Relaxed surfaces of MgCuAl3 (Pmma)

Miller indices refer to the conventional cell with roughly a = 6.8 Å, b = 4.0 Å, c = 12.0 Å. A slab's termination, or an adsorbate's site, needn't be the most stable one. Unless it was free, the lattice is the bulk crystal's, which may come from another functional.

A (211) slab (60 Al, 20 Cu and 20 Mg atoms), relaxed in r2SCAN+rVV10:
100
Lattice="10.5657 0 0 2.9264 12.136 0 0 0 26.2997" pbc="T T F"
Al 10.696 4.399 7.206
Cu 8.386 3.599 7.303
Al 12.135 11.775 7.535
Cu 9.859 10.948 7.586
Al 6.033 4.197 7.662
Mg 3.103 5.065 7.71
Mg 1.64 0.278 7.893
Mg 6.901 1.407 7.905
Al 7.514 11.552 7.869
Al 4.004 2.204 7.97
Al 8.537 5.883 7.972
Al 11.241 6.779 8.234
Al 5.91 6.878 8.187
Al 5.509 9.598 8.229
Mg 8.407 8.736 8.31
Cu 1.696 2.915 8.412
Al 3.278 7.869 8.369
Al 9.897 2.096 8.522
Cu 3.162 10.27 8.671
Al 11.365 9.422 8.783
Al 7.894 3.755 9.72
Cu 5.527 2.933 9.838
Al 9.373 11.174 9.971
Cu 7.01 10.349 10.102
Mg 10.779 4.538 10.213
Al 3.169 3.618 10.285
Al 5.584 5.293 10.395
Al 1.177 1.633 10.538
Al 4.642 11.006 10.539
Mg 12.292 11.852 10.473
Al 2.948 6.314 10.628
Mg 4.089 0.789 10.661
Al 8.218 6.291 10.711
Al 2.639 9.028 10.841
Al 10.876 7.312 10.87
Cu 9.376 2.293 11.027
Mg 5.534 8.12 10.959
Al 6.993 1.491 11.178
Cu 10.832 9.677 11.304
Al 8.455 8.888 11.445
Al 5.01 3.203 12.296
Cu 2.63 2.409 12.395
Al 6.472 10.614 12.556
Cu 4.09 9.808 12.661
Al 10.831 3.081 12.849
Mg 7.926 3.997 12.77
Al 2.641 4.781 12.901
Mg 9.382 11.314 13.015
Al 5.283 5.784 13.15
Al 10.566 5.784 13.15
Al 12.284 10.478 13.149
Al 8.847 1.09 13.151
Mg 1.184 0.254 13.284
Al 7.925 6.786 13.399
Mg 2.639 7.571 13.53
Al 10.301 8.486 13.45
Cu 6.476 1.76 13.639
Al 4.094 0.954 13.743
Cu 7.935 9.159 13.904
Al 5.555 8.365 14.004
Al 2.111 2.679 14.855
Cu 10.299 1.89 14.995
Al 3.572 10.076 15.122
Mg 5.032 3.447 15.34
Cu 11.755 9.275 15.273
Al 10.255 4.256 15.429
Al 7.927 2.54 15.459
Al 2.348 5.277 15.589
Mg 6.477 10.778 15.638
Al 7.618 5.254 15.672
Al 5.924 0.562 15.761
Al 9.389 9.935 15.762
Mg 11.766 11.851 15.827
Al 4.982 6.275 15.905
Al 7.397 7.95 16.015
Mg 10.352 7.03 16.087
Cu 3.556 1.219 16.197
Al 1.193 0.394 16.329
Cu 5.039 8.635 16.462
Al 2.672 7.813 16.58
Al 9.767 2.146 17.517
Cu 7.403 1.297 17.629
Al 11.235 9.471 17.778
Al 7.287 3.699 17.93
Cu 8.869 8.653 17.887
Mg 2.158 2.831 17.99
Al 5.057 1.97 18.07
Al 4.656 4.69 18.113
Al 9.89 4.789 18.065
Al 2.028 5.685 18.327
Al 6.562 9.364 18.329
Al 3.052 0.016 18.431
Mg 3.665 10.161 18.394
Mg 8.925 11.29 18.407
Mg 7.463 6.503 18.59
Al 4.532 7.371 18.638
Cu 0.707 0.619 18.714
Al 11.922 11.928 18.764
Cu 2.18 7.968 18.997
Al 10.435 7.169 19.094

A (102) slab (36 Al, 12 Cu and 12 Mg atoms), relaxed in r2SCAN+rVV10 with the first 22 atoms held:
60
Lattice="3.9319 0 0 0 18.4273 0 0 0 27.7285" pbc="T T F"
Al 0 1.791 11.494
Mg 1.966 9.041 11.697
Al 0 6.511 11.967
Mg 1.966 3.982 12.237
Al 0 11.231 12.44
Mg 0 17.439 12.67
Cu 1.966 12.753 12.764
Al 1.966 15.174 13.25
Al 1.966 1.168 13.47
Cu 0 2.685 13.781
Al 1.966 7.232 13.853
Al 0 9.214 14.236
Al 0 13.335 14.206
Al 0 5.092 14.265
Al 1.966 11.196 14.619
Cu 0 15.742 14.69
Al 1.966 17.259 15.001
Al 1.966 3.254 15.221
Cu 1.966 5.674 15.708
Mg 0 0.989 15.801
Al 0 7.196 16.031
Mg 1.966 14.446 16.235
Mg 1.966 3.781 7.336
Al 0 1.417 7.474
Mg 1.966 17.304 7.785
Al 0 5.85 7.863
Cu 1.966 7.321 8.168
Mg 0 12.164 8.207
Al 1.966 9.75 8.646
Al 1.966 14.237 8.809
Cu 0 15.727 9.104
Al 1.966 1.794 9.364
Al 0 7.923 9.585
Al 0 3.811 9.7
Al 0 18.141 9.724
Al 1.966 5.827 10.059
Cu 0 10.318 10.14
Al 1.966 11.85 10.437
Al 1.966 16.239 10.648
Cu 1.966 0.214 11.202
Mg 0 14.012 11.202
Al 0 11.882 16.531
Mg 1.966 9.453 16.863
Al 0 16.654 16.98
Mg 0 4.43 17.195
Cu 1.966 18.188 17.311
Al 1.966 2.151 17.843
Al 1.966 6.586 18.023
Cu 0 8.092 18.336
Al 1.966 12.522 18.394
Al 0 14.556 18.743
Al 0 0.32 18.787
Al 0 10.457 18.904
Al 1.966 16.461 19.044
Cu 0 2.798 19.206
Al 1.966 4.249 19.536
Al 1.966 8.665 19.828
Mg 0 6.235 20.239
Cu 1.966 11.098 20.319
Al 0 12.591 20.535

A (212) slab (60 Al, 20 Cu and 20 Mg atoms), relaxed in r2SCAN+rVV10 with the first 40 atoms held:
100
Lattice="10.5657 0 0 -4.7129 12.9603 0 0 0 26.3237" pbc="T T F"
Al 0.831 9.87 10.91
Cu 3.211 10.655 10.94
Mg 4.105 1.047 10.989
Al 1.194 1.876 11.029
Al 3.187 3.919 11.144
Mg 0.285 4.804 11.219
Al 7.015 1.633 11.577
Cu 9.388 2.429 11.602
Al 5.568 5.583 11.564
Al -2.356 6.48 11.961
Al 2.926 6.48 11.961
Cu -3.535 10.531 12.321
Al -1.162 11.327 12.346
Al 0.285 7.377 12.359
Mg 5.568 8.156 12.704
Al 2.665 9.041 12.779
Al 4.659 11.084 12.894
Mg 1.748 11.913 12.933
Cu 2.641 2.305 12.983
Al 5.022 3.09 13.013
Al -2.095 8.806 13.31
Cu 0.285 9.591 13.34
Al 8.834 0.812 13.43
Mg -3.535 12.943 13.39
Al 0.261 2.855 13.545
Mg 7.924 3.74 13.619
Al 4.089 0.569 13.978
Cu 6.461 1.365 14.003
Al 2.641 4.519 13.965
Al 0 5.416 14.362
Al 5.283 5.416 14.362
Cu 4.105 9.467 14.722
Al 6.477 10.263 14.747
Al 7.924 6.313 14.76
Mg 2.641 7.092 15.105
Al -0.261 7.977 15.179
Al 1.732 10.02 15.295
Mg -1.178 10.849 15.334
Cu -0.285 1.241 15.384
Al 2.095 2.026 15.414
Cu 2.25 12.58 7.568
Al 9.217 0.479 7.696
Al 4.84 7.512 7.714
Al 6.586 9.421 7.872
Al 4.612 0.229 7.95
Mg 0.874 10.305 8.035
Al -2.076 11.31 7.951
Mg 1.643 1.063 8.131
Cu 8.385 4.44 8.185
Al 0.16 5.178 8.181
Mg 6.897 2.178 8.353
Al 3.79 10.837 8.405
Cu 6.104 11.758 8.493
Al 4.01 2.9 8.603
Al 6.029 5.076 8.633
Mg 2.948 5.725 8.692
Al -0.682 2.715 9.116
Cu 1.697 3.494 9.166
Al -1.863 6.553 9.244
Al 0.704 7.435 9.639
Al 6.302 7.561 9.937
Al 3.296 8.409 9.858
Cu -0.587 11.613 9.928
Al 1.776 12.434 9.964
Mg -1.949 9.281 10.225
Al 5.6 10.129 10.373
Cu 5.544 3.368 10.522
Al -2.971 12.156 10.475
Mg 9.386 -0.001 10.577
Al 7.917 4.141 10.592
Al 5.587 7.755 15.726
Cu -2.613 8.562 15.76
Mg 4.088 11.91 15.753
Mg 5.008 2.671 15.918
Al 1.196 12.717 15.85
Al 7.928 1.837 15.959
Cu 3.503 0.275 16.385
Al -3.567 12.411 16.361
Al -0.145 3.41 16.465
Al 2.444 4.339 16.828
Al 7.944 4.47 16.799
Cu 1.232 8.365 17.155
Al 3.602 9.182 17.219
Al 5.214 5.246 17.254
Mg -0.071 6.093 17.469
Al 7.513 6.978 17.679
Al -1.076 8.961 17.732
Cu 7.353 0.239 17.861
Al 9.72 0.978 17.878
Al 2.855 6.679 18.024
Mg 6.578 9.737 17.954
Cu 5.141 7.47 18.125
Mg 1.284 10.855 18.158
Al 4.958 0.633 18.359
Mg 1.989 1.559 18.395
Al 6.827 2.638 18.392
Al -1.705 11.655 18.355
Al 4.22 11.421 18.626
Al 4.202 3.227 18.693
Cu -4.059 12.221 18.755

A (001) slab (12 Al, 4 Cu and 4 Mg atoms), relaxed in r2SCAN+rVV10 with the first 8 atoms held:
20
Lattice="3.9319 0 0 0 7.0566 0 0 0 25.3163" pbc="T T F"
Al 0 3.919 10.814
Al 0 6.666 10.814
Cu 1.966 5.292 11.544
Cu 0 1.764 11.99
Al 1.966 0.403 12.728
Al 1.966 3.126 12.728
Mg 0 5.292 13.502
Mg 0 1.764 14.629
Al 1.966 1.764 7.099
Al 0 0.195 8.138
Al 0 3.333 8.138
Al 1.966 5.292 9.023
Mg 1.966 1.764 9.987
Al 1.966 3.906 15.395
Al 1.966 6.679 15.395
Cu 0 5.292 16.149
Cu 1.966 1.764 16.667
Al 0 0.424 17.278
Al 0 3.104 17.278
Mg 1.966 5.292 17.981

A (001) slab (12 Al, 4 Cu and 4 Mg atoms), relaxed in r2SCAN+rVV10:
20
Lattice="3.9319 0 0 0 7.0566 0 0 0 25.0414" pbc="T T F"
Mg 0 1.764 7.203
Al 1.966 3.967 7.957
Al 1.966 6.618 7.957
Cu 0 5.292 8.695
Cu 1.966 1.764 9.036
Al 0 0.394 9.843
Al 0 3.134 9.843
Mg 1.966 5.292 10.712
Al 1.966 1.764 11.495
Al 0 0 12.521
Al 0 3.528 12.521
Al 1.966 5.292 13.547
Mg 1.966 1.764 14.33
Al 0 3.922 15.198
Al 0 6.662 15.198
Cu 1.966 5.292 16.005
Cu 0 1.764 16.347
Al 1.966 0.439 17.084
Al 1.966 3.09 17.084
Mg 0 5.292 17.838

A (101) slab (24 Al, 8 Cu and 8 Mg atoms), relaxed in r2SCAN+rVV10 with the first 15 atoms held:
40
Lattice="3.9319 0 0 0 13.7906 0 0 0 25.32" pbc="T T F"
Mg 1.966 4.418 10.942
Cu 0 11.105 11.066
Al 1.966 1.355 11.181
Al 0 6.895 11.519
Al 1.966 12.436 11.858
Cu 0 2.686 11.973
Mg 1.966 9.373 12.097
Al 0 4.799 13.223
Mg 0 0.419 13.324
Al 1.966 2.748 13.521
Al 1.966 6.955 13.537
Al 0 11.197 13.519
Cu 1.966 12.527 14.325
Al 0 8.701 14.551
Cu 1.966 4.874 14.776
Al 0 1.228 7.118
Mg 0 10.659 7.229
Al 1.966 12.911 7.341
Al 0 7.597 7.49
Al 1.966 3.363 7.567
Cu 1.966 8.929 8.14
Al 0 5.11 8.529
Cu 1.966 1.193 8.693
Al 0 2.554 9.523
Al 1.966 6.931 9.515
Al 1.966 11.038 9.469
Mg 0 13.325 9.625
Al 0 9.012 9.797
Al 1.966 0.877 15.571
Al 0 6.184 15.568
Al 1.966 10.473 15.575
Mg 0 3.192 15.816
Al 0 12.601 15.883
Cu 0 0.919 17.228
Mg 1.966 8.054 17.151
Al 1.966 4.997 17.376
Al 0 10.287 17.484
Al 1.966 2.25 17.922
Cu 0 6.362 17.944
Mg 1.966 12.885 17.998

A (103) slab (36 Al, 12 Cu and 12 Mg atoms), relaxed in r2SCAN+rVV10 with the first 24 atoms held:
60
Lattice="3.9319 0 0 0 24.2599 0 0 0 24.295" pbc="T T F"
Mg 0 13.209 10.242
Al 1.966 0.875 10.606
Al 0 2.893 10.612
Al 1.966 4.912 10.618
Mg 0 16.838 10.982
Al 1.966 19.107 11.365
Cu 0 20.655 11.386
Al 0 23.11 11.412
Mg 1.966 8.407 11.597
Al 0 10.697 11.917
Cu 1.966 12.253 11.95
Al 1.966 14.722 11.976
Al 0 5.972 12.335
Al 1.966 21.483 12.695
Cu 1.966 23.952 12.72
Al 0 1.247 12.753
Mg 1.966 3.538 13.073
Al 0 13.094 13.259
Cu 0 15.549 13.284
Al 1.966 17.098 13.306
Mg 0 19.366 13.689
Al 1.966 7.033 14.053
Al 0 9.051 14.058
Al 1.966 11.07 14.064
Al 1.966 23.353 7.157
Al 1.966 19.505 7.31
Al 0 21.435 7.313
Mg 0 10.847 7.628
Al 1.966 12.953 7.923
Al 0 16.947 7.936
Cu 0 14.445 7.978
Mg 1.966 2.213 8.138
Al 0 4.465 8.429
Cu 1.966 5.998 8.462
Al 1.966 8.484 8.499
Al 0 24.122 8.865
Al 1.966 15.364 9.178
Cu 1.966 17.843 9.173
Al 0 19.386 9.308
Mg 1.966 21.705 9.644
Al 0 6.867 9.722
Cu 0 9.34 9.821
Al 1.966 10.901 9.843
Mg 0 23.025 14.396
Al 1.966 1.061 14.813
Cu 0 2.611 14.829
Al 0 5.067 14.929
Mg 1.966 14.463 15.043
Al 0 16.921 15.344
Cu 1.966 18.415 15.438
Al 1.966 20.898 15.496
Al 0 11.798 15.804
Al 1.966 3.459 16.168
Cu 1.966 5.929 16.202
Al 0 7.413 16.246
Mg 1.966 9.519 16.431
Al 0 19.355 16.589
Cu 0 21.84 16.669
Al 1.966 23.315 16.724
Mg 0 1.137 17.043

A (105) slab (60 Al, 20 Cu and 20 Mg atoms), relaxed in r2SCAN+rVV10 with the first 31 atoms held:
100
Lattice="3.9319 0 0 0 37.2191 0 0 0 25.2793" pbc="T T F"
Al 0 0.665 10.692
Cu 0 21.507 10.812
Al 1.966 6.591 10.898
Cu 1.966 36.349 10.948
Al 0 19.09 11.241
Al 1.966 33.918 11.38
Al 0 11.92 11.653
Al 1.966 27.141 11.926
Al 0 4.75 12.064
Al 1.966 17.249 12.408
Cu 1.966 24.71 12.358
Cu 0 2.333 12.494
Al 0 23.176 12.613
Mg 1.966 20.866 12.723
Mg 0 32.023 12.749
Al 1.966 0.808 12.76
Mg 1.966 9.664 12.829
Al 0 15.265 12.776
Al 1.966 29.722 12.792
Mg 0 35.726 12.803
Al 0 7.354 12.939
Al 1.966 13.28 13.144
Cu 0 28.197 13.058
Cu 1.966 5.82 13.194
Al 0 25.779 13.488
Al 1.966 3.389 13.626
Al 0 18.61 13.899
Al 1.966 33.83 14.172
Al 0 11.44 14.311
Cu 1.966 31.399 14.605
Al 1.966 23.939 14.654
Al 0 35.825 7.263
Al 1.966 13.586 7.602
Al 0 28.48 7.699
Cu 1.966 11.135 7.803
Al 1.966 4.059 7.882
Al 0 9.619 8.034
Cu 0 26.029 8.062
Mg 1.966 7.33 8.189
Mg 0 18.658 8.323
Mg 0 22.435 8.315
Al 1.966 24.579 8.272
Mg 1.966 33.629 8.289
Al 0 2.177 8.351
Al 1.966 16.15 8.397
Al 0 31.083 8.489
Al 1.966 0.054 8.607
Cu 0 14.671 8.654
Cu 1.966 29.611 8.655
Al 0 12.203 8.88
Al 1.966 27.169 9.06
Al 0 5.225 9.367
Al 1.966 20.464 9.635
Al 0 35.296 9.885
Cu 1.966 18.007 10.031
Al 1.966 10.49 10.118
Cu 0 32.856 10.184
Al 0 16.446 10.375
Al 0 8.485 10.465
Mg 1.966 14.032 10.499
Al 1.966 23.017 10.534
Mg 0 25.334 10.534
Al 1.966 31.307 10.474
Mg 1.966 3.013 10.585
Mg 0 28.978 10.561
Cu 0 9.038 14.699
Al 0 29.831 14.864
Mg 0 1.58 14.984
Mg 0 5.204 15.017
Al 1.966 7.521 15.009
Mg 1.966 27.501 14.969
Al 1.966 36.464 15.044
Mg 1.966 16.501 15.054
Al 0 22.034 15.083
Al 0 14.084 15.178
Al 1.966 20.036 15.432
Cu 0 34.876 15.37
Cu 1.966 12.525 15.522
Al 0 32.392 15.794
Al 1.966 10.066 15.913
Al 0 25.289 16.173
Al 1.966 3.382 16.489
Al 0 18.328 16.672
Cu 1.966 0.937 16.885
Cu 0 15.861 16.897
Al 1.966 30.284 16.862
Al 0 36.693 17.045
Mg 1.966 34.292 17.08
Mg 0 8.131 17.222
Mg 0 11.86 17.23
Al 1.966 14.378 17.158
Al 0 28.263 17.21
Al 1.966 5.976 17.282
Mg 1.966 23.198 17.372
Cu 0 4.522 17.496
Al 0 20.913 17.517
Cu 1.966 19.397 17.749
Al 1.966 26.384 17.688
Al 0 2.07 17.849
Al 1.966 16.944 17.949

A (210) slab (48 Al, 16 Cu and 16 Mg atoms), relaxed in r2SCAN+rVV10 with the first 36 atoms held:
80
Lattice="10.5657 0 0 0 11.8485 0 0 0 24.1016" pbc="T T F"
Mg 4.105 0.564 10.086
Cu 9.388 2.075 10.086
Cu 4.105 9.773 10.086
Mg 9.388 11.285 10.086
Al 7.015 1.337 10.385
Al 1.732 10.511 10.385
Al 5.022 3.252 11.108
Al 10.305 8.597 11.108
Cu 2.641 2.521 11.399
Mg 7.924 4.091 11.399
Al 2.641 4.943 11.399
Al 0 5.924 11.399
Al 5.283 5.924 11.399
Al 7.924 6.905 11.399
Mg 2.641 7.757 11.399
Cu 7.924 9.327 11.399
Al 0.261 3.252 11.69
Al 5.544 8.597 11.69
Al 8.834 1.337 12.412
Al 3.551 10.511 12.412
Mg 1.178 0.564 12.712
Cu 6.461 2.075 12.712
Cu 1.178 9.773 12.712
Mg 6.461 11.285 12.712
Al 4.089 1.337 13.011
Al 9.371 10.511 13.011
Al 2.095 3.252 13.734
Al 7.378 8.597 13.734
Cu 10.281 2.521 14.025
Mg 4.998 4.091 14.025
Al 10.281 4.943 14.025
Al 2.356 5.924 14.025
Al 7.639 5.924 14.025
Al 4.998 6.905 14.025
Mg 10.281 7.757 14.025
Cu 4.998 9.327 14.025
Al 3.906 1.194 7.278
Al 9.189 10.654 7.278
Mg 6.875 0.565 7.44
Mg 1.592 11.283 7.44
Cu 1.648 2.061 7.485
Cu 6.93 9.787 7.485
Al 9.856 1.441 7.652
Al 4.573 10.407 7.652
Al 7.878 3.212 8.417
Al 2.595 8.636 8.417
Cu 5.523 2.46 8.687
Mg 0.245 4.07 8.676
Mg 5.528 7.778 8.676
Cu 0.24 9.389 8.687
Al 5.684 4.876 8.897
Al 0.401 6.972 8.897
Al 3.177 3.298 8.972
Al 8.376 5.827 8.967
Al 3.093 6.022 8.967
Al 8.46 8.55 8.972
Al 1.191 1.345 9.78
Al 6.474 10.504 9.78
Al 7.918 3.228 14.341
Al 2.635 8.62 14.341
Al 5.933 1.302 15.131
Al 0.65 10.547 15.131
Cu 3.575 2.134 15.397
Cu 8.858 9.715 15.397
Mg 8.878 0.539 15.461
Mg 3.595 11.309 15.461
Al 1.232 1.395 15.677
Al 6.515 10.453 15.677
Al 9.809 3.2 16.426
Al 4.526 8.649 16.426
Al 4.722 5.911 16.489
Al 10.004 5.938 16.489
Mg 2.22 4.089 16.575
Al 7.366 4.885 16.591
Al 2.083 6.964 16.591
Mg 7.503 7.759 16.575
Cu 7.454 2.507 16.651
Cu 2.171 9.341 16.651
Al 5.154 3.292 16.916
Al 10.437 8.556 16.916

A (212) slab (60 Al, 20 Cu and 20 Mg atoms), relaxed in r2SCAN+rVV10 with the first 35 atoms held:
100
Lattice="10.5657 0 0 -4.7129 12.9603 0 0 0 25.9642" pbc="T T F"
Mg 0.285 4.804 10.859
Al 7.015 1.633 11.218
Cu 9.388 2.429 11.243
Al 5.568 5.583 11.204
Al -2.356 6.48 11.602
Al 2.926 6.48 11.602
Al 0.285 7.377 12
Cu -3.535 10.531 11.961
Al -1.162 11.327 11.986
Mg 5.568 8.156 12.345
Al 2.665 9.041 12.419
Al 4.659 11.084 12.534
Cu 2.641 2.305 12.624
Mg 1.748 11.913 12.574
Al 5.022 3.09 12.654
Al -2.095 8.806 12.951
Cu 0.285 9.591 12.981
Mg -3.535 12.943 13.031
Al 8.834 0.812 13.07
Al 0.261 2.855 13.186
Mg 7.924 3.74 13.26
Al 4.089 0.569 13.618
Cu 6.461 1.365 13.643
Al 2.641 4.519 13.605
Al 0 5.416 14.003
Al 5.283 5.416 14.003
Al 7.924 6.313 14.4
Cu 4.105 9.467 14.362
Al 6.477 10.263 14.387
Mg 2.641 7.092 14.746
Al -0.261 7.977 14.82
Al 1.732 10.02 14.935
Cu -0.285 1.241 15.024
Mg -1.178 10.849 14.975
Al 2.095 2.026 15.055
Cu 2.251 12.61 7.205
Al 9.242 0.494 7.319
Al 6.635 9.38 7.549
Al 4.61 0.232 7.606
Al -2.057 11.301 7.604
Mg 0.896 10.294 7.702
Mg 1.646 1.068 7.768
Cu 8.373 4.432 7.83
Al 0.1 5.231 7.899
Mg 6.911 2.156 8.018
Al 3.774 10.904 8.081
Cu 6.109 11.732 8.119
Al 4.017 2.94 8.235
Al 6.017 4.923 8.297
Mg 3.057 5.798 8.494
Al -0.675 2.726 8.746
Cu 1.698 3.548 8.78
Al -2.135 6.623 8.781
Al 5.675 7.463 9.082
Al 0.574 7.463 9.263
Al 3.142 8.486 9.473
Cu -0.582 11.602 9.578
Al 1.775 12.44 9.607
Mg -2.031 9.232 9.934
Al 5.569 10.067 10.008
Al -2.97 12.142 10.102
Cu 5.541 3.338 10.211
Al 7.909 4.15 10.238
Mg 4.679 12.954 10.21
Mg 4.114 1.052 10.618
Al 1.199 1.893 10.627
Al 0.828 9.855 10.577
Cu 3.201 10.649 10.581
Al 3.173 3.901 10.775
Al 5.576 7.766 15.37
Cu -2.621 8.557 15.403
Mg 4.099 11.91 15.4
Al 1.191 12.7 15.481
Al 7.917 1.792 15.599
Mg 5.043 2.683 15.565
Cu 3.52 0.295 16.037
Al -0.223 3.476 16.002
Al -3.567 12.447 16.02
Al 7.603 4.42 16.205
Al 2.408 4.354 16.455
Cu 1.216 8.371 16.792
Al 5.049 5.293 16.851
Al 3.587 9.197 16.855
Mg -0.054 6.096 17.339
Al 7.489 6.921 17.317
Al -1.099 8.961 17.368
Cu 7.34 0.194 17.477
Al 9.692 1.087 17.597
Mg 6.571 9.753 17.565
Al 2.812 6.706 17.707
Cu 5.12 7.49 17.773
Mg 1.262 10.837 17.802
Al 4.961 0.606 18.025
Al -1.721 11.655 18.015
Mg 1.998 1.546 18.099
Al 6.865 2.571 18.092
Al 4.193 3.211 18.313
Al 4.223 11.446 18.268
Al 9.159 3.83 18.426
Cu -4.076 12.255 18.393

A (213) slab (60 Al, 20 Cu and 20 Mg atoms), relaxed in r2SCAN+rVV10:
100
Lattice="10.5657 0 0 -1.7865 14.2285 0 0 0 26.3542" pbc="T T F"
Al -1.084 11.328 7.576
Cu 6.97 0.236 7.707
Al 9.232 1.115 7.923
Mg 3.859 12.035 7.858
Al 0.87 13.162 7.869
Al 4.61 0.783 8.158
Al 6.749 12.656 8.293
Mg 1.659 1.651 8.447
Cu -1.517 13.572 8.46
Mg 6.892 2.616 8.903
Al 3.974 9.057 8.955
Cu 8.316 4.977 9.076
Al 9.2 9.216 9.089
Al 3.986 3.431 9.198
Al 0.037 5.775 9.376
Al 6.527 9.845 9.506
Al 9.876 3.146 9.634
Al 5.948 5.389 9.631
Mg 2.949 6.355 9.726
Cu 1.677 3.985 9.846
Mg 0.986 10.738 9.804
Cu 2.351 13.121 9.865
Al 4.709 13.913 10.032
Al 8.548 11.669 10.13
Al 8.231 7.029 10.314
Al -0.019 13.65 10.467
Al 3.78 11.259 10.639
Mg 9.377 0.181 10.691
Cu 6.154 12.002 10.709
Al 0.381 7.934 10.903
Al 5.546 7.733 10.98
Mg 4.112 1.159 11.228
Cu 5.536 3.463 11.2
Al 1.196 2.026 11.359
Al 7.902 4.295 11.383
Al 3.009 8.694 11.54
Al 3.175 4.016 11.847
Al 7.008 1.618 11.907
Cu 9.383 2.448 12.051
Mg 8.445 9.337 12.087
Cu -0.595 11.811 12.098
Mg 0.258 4.889 12.185
Al 1.78 12.528 12.214
Al 5.579 10.159 12.315
Al 5.592 5.462 12.614
Al 7.589 12.22 12.729
Al 0.81 9.934 12.78
Mg 4.689 12.979 12.884
Cu 3.203 10.664 13.005
Al 2.926 6.387 13.177
Al 8.209 6.387 13.177
Cu 2.65 2.11 13.35
Mg -0.623 14.024 13.47
Al 8.83 0.555 13.625
Al 5.043 2.84 13.575
Al 0.261 7.313 13.74
Al 0.274 2.616 14.039
Al 4.073 0.246 14.14
Mg 5.595 7.885 14.169
Cu 6.448 0.964 14.256
Mg 7.973 3.437 14.267
Cu 7.036 10.326 14.303
Al -1.155 11.157 14.447
Al 2.678 8.758 14.507
Al 2.844 4.081 14.814
Al 8.517 8.479 14.971
Al 4.657 10.749 14.996
Mg 1.741 11.615 15.126
Cu 0.316 9.311 15.154
Al 0.307 5.042 15.374
Al 5.472 4.841 15.451
Cu 10.265 0.773 15.645
Al 2.072 1.516 15.715
Mg 7.041 12.593 15.663
Al 4.085 13.353 15.887
Al 8.187 5.745 16.04
Al 7.87 1.106 16.224
Al -0.643 13.09 16.322
Cu 4.176 8.79 16.508
Cu 1.715 13.882 16.489
Mg 4.867 2.036 16.55
Mg 2.904 6.42 16.628
Al -0.095 7.386 16.723
Al 6.542 9.628 16.72
Al 9.892 2.93 16.848
Al 5.815 6.999 16.979
Al 1.867 9.343 17.156
Al 7.218 3.559 17.265
Cu 8.102 7.797 17.278
Al 1.879 3.717 17.399
Mg -1.039 10.158 17.452
Mg 4.194 11.123 17.907
Cu 5.584 13.431 17.894
Al 9.67 0.119 18.061
Al 1.243 11.991 18.196
Al 7.186 11.66 18.431
Mg 1.994 0.74 18.497
Al 3.196 13.841 18.485
Cu -1.117 12.539 18.648
Al 6.937 1.446 18.778

A (114) slab (60 Al, 20 Cu and 20 Mg atoms), relaxed in r2SCAN+rVV10 with the first 40 atoms held:
100
Lattice="8.0781 0 0 -0.4228 18.1423 0 0 0 25.0518" pbc="T T F"
Al 7.314 16.163 10.476
Al 2.519 4.923 10.582
Al 5.741 11.672 10.819
Al 1.309 0.279 11.056
Al 4.169 7.182 11.162
Mg 0.161 13.52 11.646
Cu 5.157 15.845 11.714
Mg 3.455 2.319 11.806
Cu 0.373 4.607 11.83
Al 6.326 9.081 11.758
Al 3.001 14.574 11.846
Al 0.746 10.372 11.94
Al 3.264 17.417 11.921
Al 6.305 3.326 11.96
Al 6.568 6.169 12.035
Mg 6.537 0.282 12.075
Al 3.243 11.663 12.123
Cu 1.118 16.137 12.051
Cu 4.412 4.898 12.167
Mg 1.33 7.224 12.235
Al 5.4 13.562 12.719
Al 0.605 2.322 12.825
Al 3.828 9.071 13.062
Al 7.05 15.82 13.299
Al 2.255 4.581 13.405
Mg 6.326 10.919 13.889
Al 4.412 6.48 14.002
Cu 3.243 13.244 13.957
Mg 1.118 17.86 14.05
Cu 6.537 2.005 14.073
Al 1.087 11.973 14.089
Al 4.391 0.725 14.203
Al 6.91 7.771 14.184
Al 1.351 14.816 14.164
Al 4.655 3.568 14.279
Cu 7.283 13.536 14.295
Mg 4.2 15.823 14.318
Cu 2.498 2.297 14.411
Al 1.33 9.062 14.366
Mg 7.494 4.623 14.478
Mg 4.557 0.486 7.278
Al 7.253 1.638 7.308
Cu 1.269 2.926 7.269
Mg 7.353 7.441 7.347
Al 2.232 14.068 7.344
Al 7.492 4.515 7.359
Al 2.215 11.454 7.445
Al 2.058 8.612 7.48
Cu 4.12 9.953 7.513
Al 4.608 15.4 7.503
Cu 5.405 3.175 7.569
Mg 2.212 5.407 7.606
Al 6.821 16.978 7.598
Cu 0.172 10.052 7.696
Mg 5.085 12.401 7.78
Al 1.527 0.66 8.185
Al 4.393 7.651 8.314
Al 7.598 14.483 8.262
Al 3.228 2.9 8.704
Al 6.106 9.818 8.86
Al 0.01 11.951 9.169
Mg 5.333 4.993 9.423
Mg 2.048 16.099 9.36
Cu 7.465 0.336 9.53
Cu 2.266 7.226 9.595
Al 4.905 17.145 9.637
Al 5.581 1.898 9.693
Al 0.13 5.926 9.731
Cu 3.433 0.572 9.765
Mg 0.351 2.902 9.814
Al 0.362 8.777 9.821
Al 2.684 12.869 9.776
Cu 6.299 7.488 9.894
Al 5.209 14.254 9.915
Mg 3.194 9.831 10.026
Al 3.504 10.941 14.961
Al 6.377 17.871 15.082
Al 2.101 6.18 15.624
Al 0.356 1.993 15.738
Al 5.152 13.162 15.65
Mg 4.662 8.178 16.315
Al 7.365 9.354 16.346
Cu 1.385 10.687 16.255
Cu 4.195 17.558 16.317
Al 5.103 5.28 16.41
Al 7.511 12.119 16.366
Mg 7.415 15.205 16.369
Al 2.727 0.921 16.546
Al 2.926 3.648 16.534
Cu 5.424 10.784 16.501
Al 2.08 16.252 16.48
Mg 5.56 2.025 16.693
Al 7.479 6.667 16.709
Mg 2.301 13.243 16.655
Cu 0.177 17.803 16.702
Al 1.696 8.353 17.062
Al 0.42 4.305 17.177
Al 4.478 15.268 17.219
Al 3.377 10.375 17.646
Al 6.139 17.324 17.754
